Relaxed structures: amorphous Fe59B20Sc14Ga7

A learned potential made each cell by melting and quenching, and DFT then relaxed it at 0 K.

A cell of the glass, with its volume free (B19Fe58Ga7Sc14), relaxed in r2SCAN:
98
Lattice="10.6527 0 0 0 10.6527 0 0 0 10.6527" pbc="T T T"
Sc 0.937 4.117 0.381
Sc 0.324 9.117 0.384
B 6.165 7.474 0.474
Fe 2.29 0.069 0.713
Fe 7.208 1.052 0.657
B 5.673 2.862 0.944
Fe 4.316 6.518 0.931
Fe 7.081 9.23 0.962
Sc 6.807 5.279 1.075
Fe 1.56 6.728 1.064
Fe 3.21 2.423 1.234
Fe 4.653 8.879 1.165
B 3.043 4.854 1.273
B 3.983 0.133 1.747
B 5.7 10.518 1.657
Sc 0.132 1.724 1.826
Ga 9.459 4.78 1.867
Ga 9.036 10.338 1.985
Sc 9.305 7.466 2.187
Fe 2.569 8.842 2.175
Fe 4.656 4.097 2.284
Fe 5.207 1.608 2.376
Sc 7.739 2.77 2.437
Fe 6.188 7.519 2.52
B 4.18 7.623 2.86
B 5.059 5.877 3.042
Fe 2.811 6.068 3.013
B 1.065 7.6 2.961
Fe 2.599 0.851 3.101
Fe 1.964 3.609 3.061
B 7.441 8.876 3.092
Fe 7.037 0.293 3.224
Fe 0.538 9.834 3.327
B 3.833 2.629 3.389
Fe 0.508 5.643 3.585
Sc 4.671 9.894 3.953
Fe 9.875 3.55 4.108
Sc 7.505 5.807 4.268
Fe 8.989 1.224 4.377
Fe 8.943 9.407 4.372
Fe 0.759 1.514 4.532
Fe 3.906 4.529 4.535
Fe 2.527 8.094 4.451
Fe 4.734 6.936 4.718
Fe 0.012 7.823 4.776
Fe 6.665 8.318 4.931
Sc 5.81 2.477 4.965
Fe 3.022 2.061 5.093
Fe 1.26 3.803 5.419
Fe 2.342 10.304 5.476
Ga 7.029 10.63 5.614
Ga 9.966 5.529 5.708
Fe 10.625 10.27 6.132
B 8.115 1.783 6.201
Fe 8.192 3.799 6.236
B 1.18 8.551 6.202
Sc 2.37 6.259 6.354
Ga 4.339 8.623 6.427
Fe 10.096 2.167 6.464
Sc 5.586 5.198 6.595
Fe 8.504 8.472 6.606
Fe 3.272 3.655 6.779
Ga 4.119 1.05 7.105
Fe 1.633 1.619 7.098
Fe 10.407 7.298 7.227
Fe 6.388 7.547 7.305
Fe 6.545 1.817 7.447
Fe 8.504 0.09 7.623
Fe 8.256 5.822 7.685
Fe 2.361 9.16 7.711
Fe 6.144 9.958 7.811
B 10.404 0.8 8.066
Sc 0.402 4.435 8.065
B 7.157 3.986 8.162
Fe 5.062 3.283 8.326
Fe 8.682 2.409 8.38
B 3.806 4.889 8.398
Fe 4.041 7.108 8.435
Fe 10.552 9.348 8.354
Fe 2.688 2.9 9.024
Ga 1.334 7.282 9.015
Fe 1.585 0.315 9.116
B 7.148 0.996 9.15
Fe 5.986 5.685 9.23
Sc 8.21 7.912 9.421
Fe 0.08 2.17 9.544
Fe 5.525 8.509 9.562
Fe 8.75 4.461 9.774
B 7.025 10.1 9.764
Fe 9.119 0.288 9.949
Fe 6.852 2.969 9.945
Fe 2.754 5.66 9.892
Sc 4.746 0.831 10.036
Fe 3.034 8.748 10.113
Fe 10.202 6.313 10.328
B 1.798 1.839 10.537
Fe 4.438 4.071 10.457
B 8.921 2.468 10.62

A cell of the glass, with its volume free (B21Fe60Ga7Sc14), relaxed in r2SCAN:
102
Lattice="10.7627 0 0 0 10.7627 0 0 0 10.7627" pbc="T T T"
B 3.852 2.111 0.206
B 9.95 7.612 0.189
B 7.212 5.551 0.303
Ga 6.929 9.725 0.289
Sc 4.923 4.335 0.447
Fe 7.503 3.595 0.497
Fe 9.311 5.59 0.949
Ga 3.758 6.79 0.869
Fe 4.876 0.215 1.122
Sc 8.515 1.073 1.051
Fe 6.207 7.166 1.098
B 0.033 8.905 1.081
Fe 0.284 2.032 1.262
Sc 2.513 9.184 1.27
Fe 2.515 0.946 1.555
Fe 2.575 3.251 1.661
B 4.415 2.164 1.881
Ga 0.641 6.817 1.88
Fe 6.437 2.599 2.268
Sc 8.718 8.314 2.319
Fe 0.279 10.569 2.271
Fe 9.15 3.304 2.364
Fe 0.505 4.342 2.358
Fe 2.702 5.43 2.507
Ga 5.162 8.962 2.637
Sc 7.102 5.18 2.798
B 3.203 2.035 3.235
Fe 4.857 6.428 3.225
Fe 4.484 3.762 3.387
Fe 9.618 5.603 3.45
Fe 2.846 7.628 3.379
Fe 1.042 1.824 3.548
Fe 0.607 8.569 3.554
Sc 5.618 0.838 3.91
Sc 2.647 10.407 4.123
Sc 9.326 0.471 4.213
Fe 7.939 2.692 4.23
Fe 2.139 3.84 4.201
B 6.171 3.343 4.279
Fe 6.586 7.634 4.343
Fe 0.962 6.214 4.389
Fe 3.259 5.922 5.14
Ga 8.793 7.165 5.115
Fe 4.539 8.656 5.077
Fe 3.395 2.072 5.2
Sc 10.234 3.492 5.334
B 2.228 8.035 5.299
B 5.208 6.474 5.362
Fe 0.785 0.775 5.827
B 1.545 4.827 5.867
Sc 10.604 8.904 6.045
Fe 5.413 2.907 6.136
B 3.385 3.993 6.055
Sc 7.371 4.879 6.16
Fe 7.485 1.661 6.322
Sc 7.098 9.732 6.342
Fe 4.731 0.471 6.401
Fe 10.667 5.988 6.513
B 2.715 0.901 6.64
Fe 2.409 9.562 6.632
Fe 1.691 2.857 6.654
Fe 3.78 7.443 6.926
Fe 6.164 7.362 6.921
Fe 9.474 0.445 7.107
Fe 4.771 5.124 7.122
B 4.459 9.382 7.188
B 10.731 2.005 7.404
B 9.422 4.926 7.617
Fe 2.342 5.081 7.727
Fe 8.584 7.059 7.668
B 6.023 1.36 7.759
Fe 8.873 2.884 7.818
Ga 1.499 7.362 7.812
B 3.446 0.062 7.964
B 8.928 9.393 8.137
Fe 1.486 0.866 8.32
Sc 3.801 2.619 8.344
Fe 0.317 3.818 8.398
Fe 6.555 3.269 8.47
B 5.016 8.31 8.47
Fe 0.275 9.608 8.477
Fe 7.115 8.645 8.838
Fe 5.351 10.441 8.82
Fe 7.779 0.515 8.863
Ga 6.284 6.023 8.964
Fe 2.942 9.047 8.984
Fe 10.372 6.173 9.136
Fe 3.783 6.623 9.162
B 9.622 8.109 9.163
Fe 8.331 4.771 9.306
Fe 10.083 1.393 9.405
B 8.151 2.473 9.733
Fe 3.306 0.361 10.068
Fe 1.761 2.389 10.168
Fe 1.015 7.997 10.152
Fe 5.945 1.742 10.258
Fe 8.087 7.232 10.387
Fe 9.319 9.642 10.435
Sc 1.632 5.127 10.546
Fe 4.79 8.75 10.505
Fe 9.919 3.517 10.582
Fe 0.804 10.637 10.615

A cell of the glass, with its volume free (B19Fe58Ga7Sc14), relaxed in r2SCAN:
98
Lattice="10.6532 0 0 0 10.6532 0 0 0 10.6532" pbc="T T T"
B 3.89 6.863 0.091
Fe 9.2 9.65 0.278
B 3.17 0.173 0.538
Fe 1.721 3.316 0.516
Fe 5.776 5.913 0.488
Fe 7.672 7.607 0.686
Fe 5.332 8.222 0.724
Fe 3.051 8.681 0.734
B 1.683 1.251 0.895
Ga 6.348 3.558 0.886
Fe 3.663 4.831 1.113
Fe 9.765 6.528 1.205
Sc 7.682 1.013 1.369
Fe 4.98 10.313 1.522
B 6.895 9.348 1.618
Sc 4.097 2.146 1.836
Sc 9.746 3.55 1.783
Fe 10.534 0.461 2.069
Sc 0.805 8.505 2.139
Fe 7.661 5.334 2.222
Fe 2.395 0.02 2.336
Fe 3.753 6.914 2.344
Ga 1.044 5.578 2.565
Fe 8.705 9.098 2.606
Fe 1.317 2.418 2.746
Fe 6.272 7.578 2.825
B 3.329 8.956 2.761
Fe 5.342 4.833 2.881
B 8.304 7.097 2.867
B 8.73 0.226 3.442
Fe 6.434 10.163 3.54
B 4.264 10.512 3.478
Fe 10.055 6.997 3.771
B 1.193 0.69 3.861
Sc 7.264 3.054 3.88
B 5.341 1.256 3.954
Fe 9.819 1.736 4.03
Sc 2.9 4.354 3.991
B 4.805 2.889 4.162
B 4.743 6.368 4.153
Fe 3.13 1.491 4.275
Fe 4.543 8.458 4.3
Fe 7.055 5.964 4.454
Fe 2.517 9.828 4.545
Fe 8.217 8.123 4.806
Sc 9.905 4.733 4.984
Sc 10.434 9.766 5.035
Sc 2.023 7.21 5.071
Ga 0.985 2.408 5.439
Fe 5.139 4.612 5.371
Fe 4.662 0.055 5.625
Sc 7.815 0.504 5.676
Fe 5.714 2.14 5.961
Fe 3.389 2.784 6.144
Ga 6.272 8.79 6.065
Fe 4.723 6.903 6.191
B 1.826 9.263 6.219
Fe 9.191 2.729 6.337
Ga 9.97 7.203 6.33
Fe 7.239 4.313 6.445
Fe 2.066 0.579 6.741
Fe 7.41 6.622 6.822
Ga 2.938 5.261 6.925
Fe 3.691 9.081 7.077
B 5.618 5.516 7.33
Fe 10.165 0.858 7.439
Fe 4.907 3.619 7.72
Fe 7.325 2.359 7.838
Fe 4.072 1.22 7.903
Fe 0.913 9.057 7.883
Sc 8.626 9.078 7.871
Ga 6.173 10.636 7.901
Fe 9.098 4.735 8.022
Fe 0.798 6.475 8.097
Sc 1.373 3.187 8.155
B 9.496 2.57 8.46
B 1.107 0.475 8.626
B 2.62 10.226 8.573
Sc 5.679 7.675 8.78
Fe 6.603 4.685 8.966
Fe 4.137 5.552 9.123
Fe 8.373 6.92 9.113
Fe 2.785 7.972 9.081
Fe 8.397 0.694 9.192
B 10.291 10.257 9.178
Fe 2.628 1.423 9.726
B 10.044 5.967 9.711
Fe 4.348 10.073 9.661
Fe 5.846 1.628 9.86
Fe 4.021 3.325 9.916
Fe 10.349 4.006 9.942
Fe 10.581 8.025 9.883
Fe 8.218 2.892 10.07
Fe 10.565 1.554 10.218
Fe 6.754 9.822 10.214
Fe 1.304 10.047 10.471
Fe 8.215 5.198 10.597
Sc 1.648 5.972 10.568

A cell of the glass, with its volume free (B21Fe60Ga7Sc14), relaxed in r2SCAN:
102
Lattice="10.7492 0 0 0 10.7492 0 0 0 10.7492" pbc="T T T"
Fe 3.991 3.905 0.021
Fe 1.487 4.804 0.041
Fe 4.878 0.085 0.071
Fe 6.813 3.932 0.246
Fe 7.456 1.602 0.276
Sc 1.81 10.214 0.331
Fe 1.673 7.199 0.459
Ga 4.032 8.323 0.536
Fe 6.473 9.003 0.575
Fe 8.578 10.147 0.618
B 8.531 5.098 0.721
B 9.402 1.535 0.895
Fe 8.086 7.232 0.934
Fe 5.235 2.158 1.241
Fe 10.265 8.358 1.153
Fe 2.836 1.808 1.444
Fe 0.396 2.409 1.638
B 5.417 4.438 1.567
Fe 3.708 5.892 1.604
B 2.15 3.839 1.656
Fe 10.421 0.041 2.008
Fe 8.712 3.307 2.018
Sc 10.606 5.398 2.027
Fe 3.985 10.237 2.159
Fe 7.226 5.399 2.254
Ga 6.256 0.131 2.394
Fe 8.418 1.058 2.743
Fe 3.883 3.679 2.753
Fe 8.153 9.372 2.845
B 5.269 5.357 2.972
Sc 5.804 7.786 3.047
Sc 2.479 8.029 2.987
Ga 8.764 7.098 3.347
B 10.273 3.329 3.435
Fe 2.193 5.382 3.358
Fe 10.519 8.897 3.501
Fe 4.266 1.476 3.576
Sc 6.406 3.179 3.63
Sc 1.963 0.215 3.692
Fe 1.654 3.01 3.655
Fe 10.443 1.354 4.144
Fe 8.866 4.741 4.08
B 9.298 10.432 4.12
B 8.751 2.615 4.176
B 0.31 4.671 4.253
Fe 0.438 6.78 4.491
Fe 4.525 9.821 4.499
Fe 4.195 5.686 4.632
Ga 6.768 5.722 4.874
B 1.199 8.665 5.004
Fe 3.664 3.348 5.212
Sc 6.97 0.681 5.294
Fe 10.382 3.234 5.585
Fe 1.801 4.778 5.607
Fe 0.034 10.197 5.586
Fe 2.629 7.236 5.669
Sc 8.265 8.399 5.764
Fe 4.169 0.986 5.903
Fe 8.011 3.427 5.993
Fe 9.964 5.504 6.025
Fe 2.58 9.742 6.086
Sc 1.588 1.766 6.469
Fe 9.443 1.118 6.573
Fe 5.666 3.654 6.608
Fe 5.399 6.849 6.578
Ga 5.422 9.365 6.777
B 1.153 6.25 6.859
Fe 0.288 8.168 6.922
Fe 7.651 5.66 7.154
B 5.403 1.739 7.309
Fe 3.389 5.506 7.302
B 9.66 9.79 7.324
B 8.118 10.479 7.45
Fe 7.432 1.758 7.744
Fe 1.12 4.225 7.714
Fe 0.942 10.298 7.912
Fe 3.684 2.983 8.019
Fe 9.441 3.6 8.01
B 7.245 3.799 8.037
Fe 9.939 6.279 8.102
Sc 2.879 8.232 8.266
Sc 3.731 0.301 8.433
B 4.787 6.677 8.487
B 6.494 6.673 8.552
Fe 5.471 4.786 8.846
Fe 1.377 6.222 8.952
Sc 8.23 8.287 9.012
B 2.782 4.538 9.119
Fe 5.451 8.474 9.174
Ga 6.756 10.648 9.244
Sc 9.596 0.76 9.277
Fe 5.668 2.323 9.321
B 7.922 2.935 9.412
B 10.664 4.631 9.351
Fe 7.998 5.344 9.451
Ga 0.224 8.46 9.501
Sc 1.474 2.426 9.749
Fe 3.555 6.263 9.941
B 3.863 1.842 10.327
Fe 10.011 6.27 10.466
Fe 9.547 3.481 10.602
Fe 5.908 6.468 10.687
